Relaxed structures from a DFT study of interstitial As in ScAl7N8 (Cm)

They can include metastable forms and reference structures, such as a clean host or a free molecule. Learned potentials proposed many of the starting structures, and made any amorphous part.

A periodic cell (Al56AsN64Sc8, charge -2, atomic moments summing to 0.6 μB), relaxed in r2SCAN:
129
Lattice="-10.0372 -6.3218 -0.0035 10.0372 -6.3218 0.0035 0.0141 -6.3218 10.9645" pbc="T T T"
N -2.967 -9.49 0.004
Al 0.016 -9.482 0.023
N 1.962 -9.474 0.022
Al -4.986 -6.322 0.03
N -3.016 -6.322 0.024
Al 5.038 -6.322 0.025
N 6.982 -6.322 0.022
N -2.967 -3.154 0.004
Al 0.016 -3.162 0.022
N 1.962 -3.171 0.021
Al -2.458 -11.056 0.936
Al 2.533 -11.096 0.901
Al -7.504 -7.87 0.898
Al -2.471 -7.924 0.929
Al 2.548 -7.91 0.892
Al 7.579 -7.91 0.939
Al -2.472 -4.72 0.929
Al 2.548 -4.734 0.892
N -0.578 -10.979 0.979
N -0.597 -8 0.979
N -5.622 -7.809 0.966
N 4.432 -7.813 0.975
N -5.622 -4.835 0.965
N 4.432 -4.831 0.975
N -0.597 -4.643 0.979
N -0.578 -1.665 0.979
Al -4.95 -11.07 2.732
N -3.052 -11.063 2.743
N 1.936 -11.055 2.736
Al 0.027 -11.045 2.749
N -8.101 -7.911 2.732
Al -5.027 -7.893 2.708
N -3.129 -7.912 2.718
Al 0.032 -7.9 2.738
N 1.944 -7.948 2.657
Al 5.087 -7.896 2.736
N 6.986 -7.904 2.746
Al -5.027 -4.751 2.707
N -3.13 -4.732 2.718
Al 0.032 -4.744 2.738
N 1.944 -4.696 2.657
Al 0.027 -1.599 2.749
Al 2.634 -6.322 3.336
N -5.65 -6.322 3.521
Al -2.532 -6.322 3.533
N -0.685 -6.322 3.541
N 4.478 -6.322 3.492
Al 2.493 -12.644 3.629
N -5.547 -9.472 3.612
Al -2.479 -9.47 3.622
N -0.594 -9.465 3.557
N 4.49 -9.494 3.616
Al 7.559 -9.497 3.626
N -0.594 -3.179 3.557
Al -2.48 -12.644 3.682
N -0.546 -12.644 3.653
Al -7.459 -9.488 3.653
Al 2.578 -9.477 3.656
Al 5.095 -9.581 5.432
N -3.029 -9.454 5.435
N 7.008 -9.513 5.439
Al -4.942 -9.384 5.429
Sc -4.946 -6.321 5.43
As 1.689 -6.319 5.383
N -3.026 -12.644 5.483
Al 0.003 -12.644 5.499
N 1.958 -12.643 5.473
N 2.133 -9.553 5.496
N -7.903 -9.411 5.492
Sc 0.059 -9.405 5.509
N -2.832 -6.322 5.454
Al -0.642 -6.321 5.513
Sc 0.06 -3.24 5.509
Sc 4.784 -6.322 5.594
Al -2.523 -14.214 6.39
N -0.603 -14.161 6.431
Al 2.563 -14.185 6.413
Al -2.523 -11.075 6.39
N -0.604 -11.126 6.431
Al 2.563 -11.101 6.412
N -5.576 -7.91 6.45
N 4.461 -11.055 6.454
Al 7.469 -11.003 6.479
N -5.394 -10.741 6.46
N 4.642 -8.224 6.463
Al -2.568 -7.963 6.475
Al -7.295 -10.895 6.628
Al 2.741 -8.069 6.631
N -0.757 -7.87 6.552
N -0.758 -4.773 6.553
N 3.251 -6.321 7.07
Al -0.013 -17.377 8.247
Al -4.953 -14.248 8.219
N -3.05 -14.249 8.241
Al 0.002 -14.21 8.202
N 1.928 -14.18 8.226
Al 5.005 -14.237 8.237
Al 0.002 -11.078 8.201
N 1.928 -11.107 8.225
Al -4.953 -11.04 8.219
N -3.05 -11.039 8.242
Al 5.004 -11.05 8.237
Al -0.014 -7.91 8.246
N 6.893 -11.043 8.279
N -8.209 -10.916 8.332
N 1.828 -8.049 8.336
N -3.144 -7.923 8.275
Al -7.405 -12.644 8.87
N -0.632 -12.644 9.007
N -5.675 -9.473 9.032
N 4.362 -9.492 9.035
N -0.665 -6.322 9.028
Al -2.45 -15.796 9.148
Al -2.52 -12.644 9.112
Al 2.556 -12.644 9.134
Al 7.502 -12.644 9.131
Al -2.45 -9.492 9.148
N -0.563 -15.776 9.165
Al 2.475 -15.753 9.16
N -5.428 -12.644 9.193
N 4.467 -12.644 9.157
N -0.563 -9.511 9.164
Al 2.475 -9.534 9.16
N -7.939 -12.644 10.885
Sc -0.025 -12.644 10.947
Sc -5.02 -9.488 10.947
Sc 0.049 -6.322 10.928
N 2.058 -12.644 10.953
Sc 5.017 -9.478 10.951

A periodic cell (Al56AsN64Sc8, atomic moments summing to 0.6 μB), relaxed in r2SCAN:
129
Lattice="-10.0372 -6.3218 -0.0035 10.0372 -6.3218 0.0035 0.0141 -6.3218 10.9645" pbc="T T T"
Al 0.02 -9.485 0.019
Al -5.003 -6.322 0.004
N -3.043 -6.322 -0.001
Al 5.055 -6.322 0.014
N 7.004 -6.322 0.022
N -2.951 -3.152 -0.002
Al 0.02 -3.158 0.019
Al 2.557 -7.929 0.833
Al 2.557 -4.714 0.833
Al -2.453 -11.052 0.941
Al 2.535 -11.082 0.926
Al -7.502 -7.883 0.923
Al -2.477 -7.92 0.918
Al 7.584 -7.913 0.945
Al -2.477 -4.724 0.918
N -0.574 -10.968 0.991
N -0.605 -7.997 0.953
N -5.622 -7.807 0.961
N 4.437 -7.808 0.969
N -5.622 -4.836 0.96
N 4.437 -4.835 0.968
N -0.605 -4.646 0.954
N -0.574 -1.675 0.991
N 1.938 -7.977 2.589
N 1.939 -4.667 2.589
Al -4.946 -11.07 2.723
N -3.054 -11.071 2.746
N -8.093 -7.917 2.749
Al -5.024 -7.898 2.714
N -3.129 -7.917 2.714
Al 0.013 -7.913 2.705
Al 5.091 -7.896 2.727
N 6.984 -7.895 2.749
Al -5.024 -4.746 2.714
N -3.129 -4.727 2.714
Al 0.014 -4.731 2.705
Al 0.033 -11.04 2.756
N 1.945 -11.049 2.752
Al -10.004 -7.925 2.752
Al 2.639 -6.321 3.155
N -5.635 -6.322 3.531
Al -2.542 -6.322 3.514
N -0.689 -6.322 3.529
N 4.449 -6.322 3.493
Al 2.508 -12.644 3.631
Al -7.452 -9.502 3.626
N -5.543 -9.49 3.633
Al -2.491 -9.476 3.624
N -0.604 -9.462 3.554
Al 2.585 -9.463 3.63
N 4.494 -9.475 3.637
Al 7.547 -9.49 3.628
N -0.604 -3.182 3.553
Al -2.447 -12.644 3.671
N -0.524 -12.644 3.651
As 1.426 -6.322 5.058
Sc -4.956 -6.322 5.444
N -2.978 -12.644 5.477
Al 0.022 -12.644 5.494
N 1.984 -12.644 5.477
N -7.901 -9.5 5.489
N -3.039 -9.484 5.453
N 2.136 -9.466 5.493
Al 5.088 -9.523 5.468
N 6.999 -9.482 5.456
Al -4.95 -9.443 5.465
Sc 0.035 -9.399 5.497
N -2.828 -6.322 5.466
Sc 4.881 -6.322 5.533
Sc 0.035 -3.244 5.497
Al -0.802 -6.323 5.557
N 2.821 -6.323 6.188
Al -2.479 -14.203 6.4
N -0.571 -14.161 6.429
Al 2.57 -14.213 6.399
Al -2.479 -11.084 6.4
N -0.571 -11.126 6.428
Al 2.57 -11.074 6.4
N -5.569 -7.95 6.447
N 4.468 -11.015 6.451
Al 7.451 -10.972 6.5
N -5.405 -10.837 6.524
N 4.633 -8.128 6.527
Al -2.587 -7.994 6.497
Al -7.262 -10.881 6.625
Al 2.776 -8.086 6.63
N -0.764 -7.881 6.573
N -0.763 -4.763 6.572
Al 0.03 -14.216 8.199
N 1.951 -14.21 8.21
Al 5.012 -14.238 8.244
Al -10.018 -11.075 8.243
Al 0.03 -11.072 8.199
N 1.951 -11.078 8.209
Al 5.013 -11.049 8.244
Al 0.019 -7.891 8.247
Al -4.901 -14.266 8.265
N -3.015 -14.245 8.253
N -8.119 -11.021 8.294
Al -4.901 -11.021 8.265
N -3.015 -11.042 8.253
N 6.901 -11.041 8.29
N -3.137 -7.924 8.287
N 1.918 -7.945 8.298
N -0.592 -12.644 9.001
N -5.658 -9.477 9.04
N 4.379 -9.488 9.043
N -0.634 -6.322 9.037
Al 2.497 -15.784 9.145
Al -7.448 -12.644 9.087
N -5.515 -12.643 9.114
Al -2.468 -12.644 9.116
Al 2.57 -12.644 9.106
N 4.477 -12.643 9.144
Al 7.518 -12.644 9.133
Al 2.497 -9.503 9.145
Al -2.416 -15.807 9.153
N -0.516 -15.797 9.15
Al -2.416 -9.481 9.153
N -0.516 -9.49 9.151
N -7.957 -12.644 10.935
Sc 0.002 -12.644 10.942
N 2.078 -12.644 10.923
N -2.937 -15.814 10.962
N 1.977 -15.822 10.954
Sc -4.999 -9.483 10.956
N 1.978 -9.465 10.954
Sc 5.038 -9.482 10.959
Sc 0.014 -6.322 10.963

A periodic cell (Al56AsN64Sc8, charge +2, atomic moments summing to 0.6 μB), relaxed in r2SCAN:
129
Lattice="-10.0372 -6.3218 -0.0035 10.0372 -6.3218 0.0035 0.0141 -6.3218 10.9645" pbc="T T T"
Sc -0.011 -12.638 0.005
N -2.963 -9.496 0.002
Al 0 -9.494 0.017
N 1.945 -9.495 0.02
Sc 5.002 -9.463 0.021
N -7.983 -6.311 0.006
Al -5.007 -6.315 0.028
N -3.048 -6.316 0.017
N 2.039 -6.311 0
Al 5.033 -6.313 0.042
N 6.981 -6.315 0.037
Sc 5.01 -3.166 0.018
N -2.973 -3.141 0.01
Al -0.006 -3.143 0.025
N 1.94 -3.122 0.012
Al 2.522 -7.926 0.842
Al 2.516 -4.678 0.838
Al -7.509 -7.87 0.949
Al -2.497 -7.921 0.919
Al -2.496 -4.71 0.925
Al -2.458 -11.051 0.951
Al 2.528 -11.077 0.955
N -0.582 -10.968 1.003
N -0.614 -7.999 0.956
Al 7.574 -7.905 0.955
N -5.628 -7.807 0.977
N 4.385 -7.789 1.024
N -5.63 -4.823 0.979
N 4.39 -4.836 1.017
N -0.619 -4.636 0.965
N -0.588 -1.661 1
N 1.91 -4.666 2.642
Al 5.005 -11.058 2.736
Al -4.924 -11.033 2.745
Al -5.033 -7.89 2.731
N -3.132 -7.917 2.723
Al -0.054 -7.924 2.705
N 1.908 -7.912 2.709
N -3.138 -4.709 2.725
Al -0.021 -4.704 2.709
N -3.052 -11.062 2.757
Al 0.02 -11.039 2.766
N 1.937 -11.031 2.78
Al -10.014 -7.908 2.757
N -8.101 -7.908 2.769
Al 5.104 -7.904 2.754
N 6.981 -7.888 2.764
Al 2.776 -6.252 2.979
Al -2.598 -6.308 3.505
N 4.489 -6.303 3.52
Al -2.509 -9.475 3.644
N -0.623 -9.46 3.571
Al 7.539 -9.479 3.64
N -5.637 -6.312 3.552
N -0.71 -6.306 3.555
N -0.616 -3.164 3.558
Al -2.452 -12.638 3.679
N -0.532 -12.636 3.672
Al 2.503 -12.637 3.652
Al -7.459 -9.478 3.65
N -5.553 -9.48 3.659
Al 2.594 -9.484 3.675
N 4.492 -9.464 3.674
As 1.433 -6.651 4.9
N -3.004 -12.646 5.491
Al 0.023 -12.643 5.511
N 1.981 -12.645 5.5
N -7.942 -9.513 5.495
Al -4.97 -9.457 5.491
N -3.057 -9.499 5.476
N 2.118 -9.457 5.523
Al 5.095 -9.517 5.503
N 7.017 -9.484 5.485
Sc 0.009 -9.442 5.509
Al -0.916 -6.373 5.495
Sc -4.984 -6.323 5.474
N -2.847 -6.328 5.47
Sc 4.915 -6.32 5.541
Sc 0.004 -3.196 5.492
N 2.618 -6.362 6.104
Al -2.483 -14.198 6.43
Al 2.553 -14.223 6.424
Al -2.488 -11.089 6.426
Al 2.559 -11.085 6.437
N -0.586 -14.147 6.453
N -0.587 -11.14 6.452
N 4.451 -10.999 6.474
Al 7.49 -10.985 6.497
N -5.47 -10.883 6.525
N 4.605 -8.09 6.542
N -5.588 -7.968 6.47
Al -2.605 -8.014 6.518
N -0.65 -4.853 6.484
Al -7.312 -10.884 6.607
N -0.749 -7.87 6.551
Al 2.776 -8.136 6.697
Al 0.022 -14.214 8.218
N 1.94 -14.216 8.235
Al 0.017 -11.075 8.222
N 1.937 -11.074 8.239
Al 0.029 -4.781 8.234
Al -4.908 -14.258 8.297
N -3.029 -14.243 8.268
Al 5 -14.24 8.266
N -8.108 -11.053 8.293
Al -4.931 -11.027 8.282
N -3.044 -11.044 8.262
Al 5.021 -11.048 8.259
N 6.926 -11.047 8.275
N -3.143 -7.925 8.296
Al 0.007 -7.89 8.258
N 1.916 -7.931 8.327
N -0.612 -12.646 9.014
N -0.645 -6.325 9.037
N -0.518 -15.821 9.132
N -5.529 -12.645 9.14
Al -2.488 -12.64 9.132
Al 2.559 -12.644 9.131
Al 7.508 -12.648 9.148
N -5.669 -9.482 9.061
N 4.375 -9.487 9.06
Al -2.423 -15.809 9.158
Al 2.489 -15.794 9.157
Al -7.449 -12.645 9.151
N 4.47 -12.64 9.169
Al -2.438 -9.484 9.166
N -0.534 -9.486 9.153
Al 2.489 -9.504 9.174
Sc -0.029 -12.634 10.947

A periodic cell (Al56AsN64Sc8, charge +4, atomic moments summing to 0.7 μB), relaxed in r2SCAN:
129
Lattice="-10.0372 -6.3218 -0.0035 10.0372 -6.3218 0.0035 0.0141 -6.3218 10.9645" pbc="T T T"
N -2.923 -9.477 0.005
N 2.009 -9.48 0.011
N -7.944 -6.321 -0.003
Al -4.964 -6.325 0.012
N -3.009 -6.341 -0.001
Al 0.087 -3.184 0.001
N 2.039 -3.166 0.025
Sc 5.045 -3.189 0.011
Sc -4.969 -3.14 0.001
N 7.165 -6.343 0.128
Al 7.736 -8.068 0.823
Al 2.581 -11.086 0.935
Al -2.306 -10.981 0.875
Al -7.453 -7.869 0.941
Al -2.43 -7.9 0.931
Al -2.432 -4.775 0.918
N -0.492 -10.938 0.988
N -0.525 -7.968 0.974
Al 2.477 -7.961 0.988
N -5.57 -7.831 0.977
N 4.418 -7.728 1.016
N -5.572 -4.814 0.969
N -0.525 -4.672 0.973
Al 2.501 -4.681 1.015
N -0.487 -1.706 0.988
N 4.514 -4.944 1.061
Al 5.916 -6.426 1.512
N 6.7 -8.037 2.452
N -3.124 -11.205 2.722
Al 0.098 -10.972 2.728
Al -9.951 -7.944 2.731
Al -4.961 -7.863 2.734
N -3.056 -7.901 2.741
Al -4.971 -4.81 2.73
N -3.064 -4.783 2.727
N 1.961 -11.062 2.755
Al 4.814 -8.081 2.85
N -8.081 -7.9 2.762
Al 0.025 -7.902 2.756
N 1.963 -7.933 2.785
Al 0.014 -4.712 2.757
N 1.959 -4.71 2.794
Al -5.128 -10.978 2.887
N -0.638 -9.477 3.534
N 4.442 -6.357 3.505
N -5.625 -6.339 3.54
N -0.673 -3.123 3.515
Al 2.546 -12.641 3.648
Al 7.485 -9.513 3.596
N -0.468 -12.567 3.698
N 4.44 -9.603 3.726
Al 2.539 -9.539 3.708
Al -7.473 -9.438 3.696
N -5.55 -9.424 3.704
Al -2.497 -9.435 3.663
Al -2.425 -6.323 3.664
N -0.498 -6.31 3.67
Al 2.483 -6.324 3.666
As -2.331 -12.682 3.772
N -2.938 -12.578 5.502
N 2.016 -12.634 5.502
Sc 5.018 -12.637 5.489
N -7.987 -9.48 5.483
Al -4.967 -9.46 5.549
N -3.018 -9.465 5.491
Sc -0.009 -9.453 5.49
N 2.051 -9.469 5.5
Al 5.058 -9.497 5.546
N 7.003 -9.453 5.462
Sc 10.015 -9.472 5.47
N -2.949 -6.308 5.475
Al 0.048 -6.304 5.524
N 2.028 -6.314 5.505
Sc 4.968 -6.318 5.514
Al 0.109 -12.614 5.593
Al 2.565 -14.252 6.413
Al -2.453 -14.234 6.442
Al 7.578 -11.077 6.431
Al -7.487 -11.032 6.44
Al 2.57 -11.021 6.418
Al 2.553 -7.914 6.449
Al -2.452 -7.846 6.441
N -0.591 -14.108 6.45
N -0.579 -11.133 6.47
N -5.592 -10.959 6.473
Al -2.439 -11.003 6.462
N 4.443 -10.962 6.481
N -5.597 -7.993 6.473
N 4.449 -7.995 6.48
N -0.571 -7.786 6.482
N -0.577 -4.815 6.472
Al -4.973 -14.238 8.245
N -3.062 -14.236 8.226
Al 0.011 -14.223 8.214
N 1.909 -14.243 8.203
Al -9.992 -11.079 8.229
N -8.083 -11.075 8.243
Al -4.974 -11.041 8.243
N -3.063 -11.049 8.225
Al 0.025 -11.046 8.225
N 1.919 -11.032 8.207
Al 5.061 -11.032 8.22
Al -4.978 -7.928 8.217
Al 0.055 -7.864 8.238
N 6.959 -11.053 8.257
N -3.076 -7.903 8.255
N 1.962 -7.878 8.252
Al 2.476 -12.638 8.933
N -0.588 -12.635 9.023
N 4.396 -12.64 9.021
N -0.617 -6.311 9.043
Al -2.422 -15.803 9.128
N -0.513 -15.802 9.142
Al 2.531 -15.811 9.114
Al -7.429 -12.636 9.136
N -5.513 -12.64 9.141
Al -2.485 -12.642 9.115
Al 7.54 -12.639 9.146
N -5.622 -9.472 9.053
Al -2.407 -9.489 9.102
N -0.493 -9.465 9.143
Al 2.537 -9.466 9.116
N 4.421 -9.487 9.056
Al 4.152 -12.639 10.806
Sc 0.073 -12.64 10.931
N 2.241 -12.625 10.928
N -2.891 -9.555 10.903
Al 0.083 -15.782 10.96
Sc -9.994 -12.642 10.951

A periodic cell (Al28AsN32Sc4, charge -3), relaxed in r2SCAN:
65
Lattice="-5.0116 6.3218 5.4805 5.0116 6.3218 -5.4805 -5.0257 6.3218 -5.484" pbc="T T T"
Al 0.042 11.027 -8.204
Al -2.39 12.611 -7.489
N -0.644 9.495 -7.448
N -0.494 12.61 -7.381
Al -2.526 9.448 -7.315
Al -2.53 15.776 -7.313
N -2.79 12.612 -5.795
Sc 4.747 6.291 -5.452
Sc -0.119 9.402 -5.484
Al -0.076 12.613 -5.477
N 2.065 6.291 -5.38
Al -4.96 9.449 -5.425
N -3.027 9.447 -5.432
N 1.965 9.507 -5.403
Al -4.964 15.777 -5.426
N -3.028 15.777 -5.43
N -3.22 6.291 -5.338
Sc -4.889 12.611 -5.274
Al 0.146 6.289 -5.057
Al -2.525 7.837 -4.465
N -5.625 8.004 -4.466
Al 2.543 7.966 -4.53
N -5.691 10.861 -4.501
N -0.641 11.115 -4.516
Al -2.545 11.206 -4.484
Al -2.541 14.023 -4.482
N -5.693 14.363 -4.503
N -5.626 17.222 -4.467
N -0.636 7.793 -4.307
N -3.67 12.622 -3.634
Al -4.766 10.903 -2.864
Al -4.749 14.304 -2.872
N 1.925 4.699 -2.768
N 1.923 7.881 -2.765
N -3.082 7.816 -2.651
Al -4.97 7.87 -2.724
Al -0.146 10.986 -2.735
Al 0.041 4.737 -2.591
N -3.083 4.766 -2.648
Al 0.038 7.842 -2.593
N -2.901 10.706 -2.584
N -2.887 14.525 -2.574
N -5.661 9.398 -1.967
Al -2.662 12.615 -2.012
N -0.676 12.613 -1.971
N -0.601 6.29 -1.801
Al -7.957 12.615 -1.753
N -0.506 3.18 -1.72
Al -2.396 3.31 -1.673
Al -2.486 6.291 -1.741
Al -2.399 9.278 -1.682
N -0.509 9.403 -1.724
As -5.696 12.612 -1.64
Sc -5.129 9.504 -0.002
N -3.096 6.291 0.082
N -3.047 9.398 0.069
Al -2.47 10.936 0.948
Al -2.526 4.716 1.03
N -5.65 7.79 0.963
Al -2.527 7.868 1.027
Al -7.537 11.068 1.019
N -5.649 11.11 1.178
Al -5.161 7.92 2.746
N -3.248 4.68 2.794
N -3.249 7.903 2.792

A periodic cell (Al56AsN64Sc8, charge -1), relaxed in r2SCAN:
129
Lattice="-10.0372 -6.3218 -0.0035 10.0372 -6.3218 0.0035 0.0141 -6.3218 10.9645" pbc="T T T"
Al 0.051 -9.458 0.037
Sc 5.042 -9.423 0.017
Al -5.023 -6.302 0.025
N -3.064 -6.314 0.018
N -2.911 -3.287 0.018
Sc 4.975 -3.148 0.03
N -3.03 -9.317 0.093
As 6.626 -6.494 0.128
Al 2.498 -11.08 0.934
Al -7.558 -7.833 0.916
Al -2.457 -4.803 0.947
Al -2.323 -10.793 1.026
Al 2.466 -7.951 0.997
N -0.572 -7.939 0.992
N -5.667 -7.773 0.987
Al -2.48 -7.833 0.97
N 4.298 -7.835 1.047
N -5.632 -4.798 0.969
N -0.555 -4.666 0.982
Al 2.415 -4.64 1
N -0.524 -1.692 1.003
N -0.44 -10.847 1.125
Al 7.69 -8.212 1.131
N 4.232 -4.721 1.058
Al -5.01 -7.875 2.736
Al -5.011 -4.752 2.731
Al 5.05 -4.748 2.724
N -3.072 -11.029 2.798
Al 0.082 -11.026 2.829
N 1.976 -11.044 2.794
Al -9.985 -7.91 2.757
N -8.095 -7.911 2.763
N -3.092 -7.869 2.774
Al 0 -7.911 2.772
N 1.896 -7.913 2.792
Al 5.039 -7.874 2.752
N -3.084 -4.77 2.755
Al -0.008 -4.723 2.768
N 1.876 -4.713 2.803
N 6.946 -7.958 2.85
N 4.39 -6.307 3.541
N -0.653 -3.153 3.54
Al -2.445 -12.643 3.648
N -0.645 -9.458 3.585
N -5.642 -6.315 3.551
Al 2.503 -6.31 3.643
N -0.522 -12.646 3.676
Al 2.518 -12.644 3.656
Al -7.449 -9.474 3.658
N -5.542 -9.472 3.664
Al -2.526 -9.459 3.678
Al 2.592 -9.477 3.669
N 4.494 -9.474 3.662
Al 7.506 -9.519 3.696
Al -2.452 -6.326 3.663
N -0.542 -6.313 3.667
N -2.96 -12.664 5.484
Al 0 -12.669 5.526
N 1.957 -12.659 5.503
Sc 5.017 -12.647 5.489
N -7.961 -9.486 5.472
Al -4.994 -9.479 5.512
N -3.053 -9.496 5.506
Sc 0.005 -9.514 5.485
N 2.068 -9.476 5.475
Al 5.04 -9.489 5.505
N 6.981 -9.494 5.495
N -2.948 -6.339 5.461
Al 0.042 -6.332 5.503
N 2.001 -6.323 5.5
Sc 5.017 -6.324 5.478
Sc 0.008 -3.153 5.464
Al 2.545 -14.248 6.426
Al -2.495 -11.095 6.431
Al 2.524 -11.051 6.405
Al 7.57 -11.068 6.356
Al -7.461 -11.046 6.416
N 4.383 -10.97 6.43
Al -2.457 -7.916 6.384
Al 2.582 -7.925 6.418
N -0.575 -7.84 6.416
N -0.576 -4.825 6.428
Al -2.499 -14.242 6.457
N -0.616 -14.157 6.475
N -0.618 -11.182 6.469
N -5.585 -10.971 6.473
N -5.613 -7.997 6.472
N 4.46 -8.001 6.474
N 6.881 -11.061 8.055
Al -0.039 -14.261 8.237
N 1.87 -14.246 8.214
Al 5.061 -14.206 8.24
Al -9.942 -11.09 8.181
N -8.05 -11.059 8.214
Al -4.994 -11.05 8.245
N -3.083 -11.071 8.247
Al -0.028 -11.096 8.221
N 1.865 -11.061 8.203
Al 5.009 -11.066 8.185
Al 0.106 -7.955 8.161
N -3.055 -7.926 8.174
N 1.992 -7.926 8.21
N -3.07 -14.305 8.275
Al 5.064 -7.948 8.251
Al 7.701 -12.588 8.838
N -0.448 -6.393 8.837
N -0.632 -12.67 9.045
Al 2.462 -12.649 9.013
N 4.313 -12.63 9.025
N -5.621 -9.461 9.041
N 4.389 -9.518 9.036
Al 2.526 -15.797 9.12
Al -7.498 -12.653 9.143
N -5.557 -12.655 9.145
Al -2.531 -12.692 9.134
Al -2.443 -9.482 9.137
N -0.532 -9.494 9.121
Al 2.512 -9.502 9.109
N -0.519 -15.861 9.162
Al -2.448 -16.033 9.262
N 7.926 -11.62 10.364
N -8.054 -12.61 10.942
Sc 0.063 -12.637 10.948
N 2.181 -12.626 10.949
Sc 9.813 -12.556 10.911
N 1.941 -9.445 10.948
N 1.981 -15.789 10.962
Al 4.329 -12.583 10.962
Al 0.029 -9.473 10.958

A periodic cell (Al56AsN64Sc8, charge -1), relaxed in r2SCAN:
129
Lattice="-10.0372 -6.3218 -0.0035 10.0372 -6.3218 0.0035 0.0141 -6.3218 10.9645" pbc="T T T"
Al 0.064 -9.491 0.028
N 2.022 -9.501 0.006
N 2.011 -6.309 0.001
Al 5.041 -6.283 0.019
N 7.029 -6.306 0.007
N -3.017 -3.166 0.008
Al 0.045 -3.136 0.031
N 1.98 -3.132 0.004
N -8.209 -6.339 0.084
Sc 9.831 -6.312 0.075
N -2.784 -6.27 0.234
Al -4.776 -6.373 0.333
Al 2.54 -11.125 0.938
Al -2.517 -10.997 0.944
Al 2.546 -7.87 0.93
N 4.463 -4.758 0.937
Al 2.565 -4.736 0.918
N -0.633 -10.916 1.017
N -0.512 -8.022 1.011
Al -7.545 -7.864 0.973
Al -2.385 -7.94 1.001
Al 7.505 -7.929 0.952
N 4.447 -7.806 0.963
Al -2.4 -4.65 1.016
N -0.529 -4.585 1.019
N -0.653 -1.704 1.014
N -5.693 -7.788 1.132
N -5.604 -4.857 1.067
Al -5.005 -11.053 2.715
Al 0.024 -11.029 2.75
Al 5.035 -7.871 2.741
N -3.095 -11.055 2.754
Al 5.055 -11.057 2.793
N 1.929 -11.041 2.756
N -8.141 -7.908 2.781
Al -4.995 -7.884 2.8
N -3.074 -7.892 2.785
Al 0.07 -7.915 2.762
N 1.969 -7.907 2.761
N 6.941 -7.881 2.761
N -3.075 -4.735 2.79
Al 0.069 -4.708 2.755
N 1.971 -4.717 2.757
Al 0.002 -1.591 2.756
N -0.628 -3.158 3.55
Al -2.462 -12.625 3.639
N -0.543 -12.625 3.646
Al 2.504 -12.634 3.64
Al -7.459 -9.464 3.65
N -5.554 -9.464 3.638
N -0.618 -9.468 3.56
Al 7.53 -9.474 3.641
N -5.649 -6.304 3.568
Al 2.535 -6.311 3.647
N 4.415 -6.302 3.559
Al -2.501 -9.481 3.651
Al 2.582 -9.482 3.656
N 4.487 -9.468 3.652
Al -2.424 -6.311 3.654
N -0.502 -6.312 3.658
Al -4.986 -9.412 5.423
Sc -5.032 -12.631 5.531
N -2.956 -12.644 5.459
Al 0.055 -12.633 5.48
N 1.991 -12.626 5.486
Sc 5.024 -12.618 5.472
N -7.966 -9.464 5.468
N -3.039 -9.482 5.492
Sc 0.012 -9.483 5.486
N 2.075 -9.481 5.478
Al 5.057 -9.499 5.47
N 7.003 -9.504 5.455
N -2.951 -6.322 5.467
Al 0.038 -6.325 5.51
N 2.003 -6.322 5.509
Sc 0.019 -3.174 5.465
Al -2.401 -14.235 6.323
N -5.613 -10.853 6.336
Al 2.539 -14.218 6.423
N -0.529 -14.13 6.405
N -0.578 -11.162 6.449
Al -2.445 -11.093 6.411
Al 7.559 -11.076 6.406
Al -7.483 -11.03 6.417
Al 2.546 -11.047 6.432
N 4.452 -8.051 6.433
N -5.598 -7.953 6.442
Al -2.485 -7.887 6.402
N -0.623 -7.811 6.437
N -0.61 -4.84 6.446
N 4.435 -10.973 6.454
Al 2.57 -7.927 6.454
Al -4.872 -10.66 8
N -2.909 -14.409 8.057
Al 5.214 -8.166 8.141
Al -0.028 -14.195 8.211
N 1.896 -14.192 8.224
Al 5.051 -14.129 8.207
Al -0.035 -11.128 8.236
N 1.878 -11.106 8.227
Al 5.04 -11.086 8.217
N 6.966 -11.088 8.23
N -8.189 -11.034 8.192
N -3.052 -11.029 8.213
Al 10.013 -11.043 8.195
Al -0.071 -7.96 8.193
N 1.788 -7.985 8.193
N -3.067 -7.915 8.231
N -0.727 -12.673 9.02
As -5.813 -12.393 9.035
N 4.319 -9.585 8.951
N -5.674 -9.306 8.959
N -0.567 -6.334 9.01
Al -2.397 -15.841 9.124
Al 2.485 -15.784 9.091
Al 7.548 -12.653 9.111
Al 2.539 -12.642 9.146
N 4.474 -12.617 9.148
Al 2.466 -9.515 9.096
N -0.504 -15.816 9.158
Al -2.717 -12.779 9.184
Al -8.028 -12.702 9.157
Al -2.448 -9.502 9.167
N -0.561 -9.512 9.166
N -4.504 -13.557 9.708
N -2.939 -15.765 10.948
Sc -5.029 -15.598 10.856
Sc -5.091 -9.545 10.909
Sc -0.116 -12.622 10.962
